Relaxed structures: P3121 AlPO4(0001) on P3121 GaPO4(0001)

2 cells of AlPO4(0001) on 2 of GaPO4(0001), with [2-1-10] along [1-210]; the film is strained by −1.0% and −1.0% in the plane and +0.4% along its normal. The learned potential PET-MAD placed the film on the substrate, for up to three pairs of terminations. DFT then relaxed up to 6 Å on each side of the interface, with the rest of the substrate held and the rest of the film rigid, and the same atoms of each slab alone.

The interface (12 Al, 12 Ga, 96 O and 24 P atoms), relaxed in r2SCAN+rVV10:
144
Lattice="2.4212 4.1936 0 -7.2635 4.1936 0 0 0 57.6" pbc="T T F"
O -1.464 2.099 7.18
O -3.895 6.525 7.434
Ga -5.223 7.281 8.448
O 0.728 1.826 8.462
P -0.837 1.949 8.479
O -1.665 5.71 8.548
P -3.115 5.874 8.639
O -3.901 4.631 9.105
O 1.206 4.619 9.12
O -1.217 2.87 9.665
O -3.678 7.025 9.741
Ga -5.021 4.179 10.449
Ga -0.253 4.249 10.359
O -6.046 5.518 11.132
O -1.23 5.543 11.133
O 0.737 3.635 11.837
O -4.097 3.656 11.931
P -3.514 2.301 12.32
P 1.329 2.301 12.32
O -2.047 2.497 12.712
O -4.468 6.691 12.712
O 0.598 1.702 13.525
O -1.823 5.895 13.525
Ga -1.096 1.898 14.158
Ga -3.517 6.092 14.158
O -4.194 4.527 14.791
O 0.649 4.527 14.791
O -1.139 3.021 15.604
O -3.56 7.215 15.604
P -5.078 4.194 15.997
P -0.236 4.194 15.997
O -5.982 5.366 16.39
O -1.139 5.366 16.39
O -4.194 3.86 17.203
O 0.649 3.86 17.203
Ga -3.517 2.295 17.836
Ga 1.325 2.295 17.836
O -1.823 2.492 18.469
O -4.244 6.685 18.469
O 0.374 1.696 19.282
O -2.047 5.89 19.282
P -1.093 1.893 19.674
P -3.514 6.086 19.674
O -4.077 4.718 20.067
O 0.765 4.718 20.067
O -1.246 2.825 20.88
O -3.667 7.018 20.88
Ga -5.071 4.194 21.513
Ga -0.229 4.194 21.513
O -6.089 5.562 22.146
O -1.246 5.562 22.146
O -4.077 3.67 22.959
O 0.765 3.67 22.959
P -3.514 2.3 23.357
P -5.934 6.493 23.358
O -2.043 2.49 23.752
O -4.464 6.695 23.753
O 0.598 1.697 24.566
O -1.828 5.902 24.57
Ga -1.098 1.878 25.191
Ga -3.514 6.122 25.207
O 0.677 4.504 25.839
O -4.182 4.562 25.848
O -1.137 3.003 26.628
O -3.565 7.255 26.642
P -0.215 4.158 27.04
P -5.061 4.214 27.057
O -1.112 5.334 27.442
O -5.927 5.392 27.508
O -4.172 3.835 28.248
O 0.665 3.773 28.235
Ga -3.522 2.265 28.875
Al -5.927 6.489 28.875
O -1.858 2.512 29.532
O -4.329 6.667 29.542
O 0.371 1.716 30.217
O -2.085 5.854 30.282
P -1.062 1.934 30.707
P -3.532 6.104 30.723
O -4.103 4.769 31.197
O 0.793 4.79 31.185
O -1.113 2.913 31.881
O -3.593 7.095 31.889
Al -5.046 4.186 32.544
Al -0.163 4.211 32.531
O -6.002 5.468 33.216
O -1.145 5.469 33.212
O -4.037 3.623 33.852
O 0.819 3.631 33.853
P -3.504 2.284 34.36
P -5.926 6.48 34.36
O -2.065 2.482 34.839
O -4.486 6.676 34.839
O 0.502 1.771 35.534
O -1.919 5.964 35.534
Al -1.093 1.952 36.187
Al -3.514 6.146 36.187
O -4.133 4.676 36.861
O 0.709 4.676 36.861
O -1.1 3.099 37.499
O -3.521 7.293 37.499
P -5.033 4.214 38.007
P -0.191 4.214 38.007
O -5.939 5.332 38.515
O -1.097 5.332 38.515
O -4.132 3.752 39.151
O 0.71 3.752 39.151
Al -3.513 2.284 39.828
Al -5.934 6.478 39.828
O -1.916 2.471 40.475
O -4.337 6.664 40.475
O 0.356 1.758 41.176
O -2.065 5.951 41.176
P -1.085 1.95 41.647
P -3.506 6.144 41.647
O -4.048 4.809 42.143
O 0.795 4.809 42.143
O -1.16 2.954 42.795
O -3.581 7.147 42.795
Al -5.016 4.213 43.465
Al -0.174 4.213 43.465
O -5.999 5.472 44.142
O -1.156 5.472 44.142
O -4.041 3.621 44.783
O 0.801 3.621 44.783
P -3.566 2.262 45.316
P 1.278 2.272 45.297
O -2.181 2.436 45.937
O -4.583 6.632 45.85
O 0.385 1.762 46.415
O -2.063 5.921 46.412
Al -3.603 6.128 47.184
Al -1.099 1.939 47.252
O -4.033 4.532 47.889
O 0.748 4.618 47.931
O -1.422 3.381 48.442
O -3.624 7.334 48.423
P -5.362 4.406 48.965
O -6.173 5.617 49.023
O -1.095 5.827 49.014
Al -3.143 3.341 49.052
P -0.29 4.481 49.07
O -4.41 3.982 50.127
O 0.093 4.035 50.396

The strained slab of P3121 AlPO4(0001) alone (12 Al, 48 O and 12 P atoms), relaxed in r2SCAN+rVV10:
72
Lattice="2.4212 4.1936 0 -7.2635 4.1936 0 0 0 34.56" pbc="T T F"
O -1.395 2.114 6.72
O -4.03 6.564 6.992
P -0.82 1.984 8.042
O 0.748 1.952 8.102
O -1.739 5.843 8.11
Al -5.226 7.321 8.064
P -3.195 5.94 8.152
O 1.204 4.639 8.654
O -3.957 4.719 8.687
O -1.213 2.938 9.193
O -3.755 7.151 9.237
Al -5 4.124 9.931
Al -0.191 4.197 9.864
O -5.951 5.341 10.72
O -1.099 5.367 10.723
O -4.036 3.534 11.24
O 0.818 3.517 11.152
P -3.489 2.237 11.81
P -5.916 6.426 11.792
O -2.065 2.485 12.292
O -4.487 6.678 12.292
O 0.502 1.774 12.988
O -1.919 5.967 12.988
Al -1.094 1.955 13.64
Al -3.515 6.149 13.64
O -4.134 4.679 14.315
O 0.708 4.679 14.315
O -1.101 3.102 14.952
O -3.522 7.295 14.952
P -5.034 4.217 15.46
P -0.191 4.217 15.46
O -5.939 5.335 15.968
O -1.097 5.335 15.968
O -4.133 3.755 16.604
O 0.71 3.755 16.604
Al -3.513 2.287 17.281
Al -5.934 6.481 17.281
O -1.916 2.474 17.929
O -4.337 6.667 17.929
O 0.356 1.761 18.63
O -2.065 5.954 18.63
P -1.086 1.953 19.1
P -3.507 6.147 19.1
O -4.048 4.812 19.597
O 0.794 4.812 19.597
O -1.161 2.957 20.248
O -3.582 7.15 20.248
Al -5.017 4.216 20.918
Al -0.175 4.216 20.918
O -5.999 5.475 21.596
O -1.157 5.475 21.596
O -4.042 3.624 22.236
O 0.8 3.624 22.236
P -3.566 2.265 22.769
P 1.278 2.275 22.751
O -4.583 6.635 23.303
O -2.181 2.439 23.391
O 0.384 1.765 23.869
O -2.063 5.924 23.865
Al -3.604 6.13 24.637
Al -1.1 1.942 24.705
O -4.034 4.535 25.343
O 0.748 4.621 25.384
O -1.422 3.384 25.895
O -3.625 7.337 25.876
P -5.362 4.409 26.419
Al -3.144 3.344 26.505
P -0.29 4.484 26.523
O -6.174 5.62 26.476
O -1.096 5.83 26.468
O -4.411 3.985 27.58
O 0.092 4.038 27.849
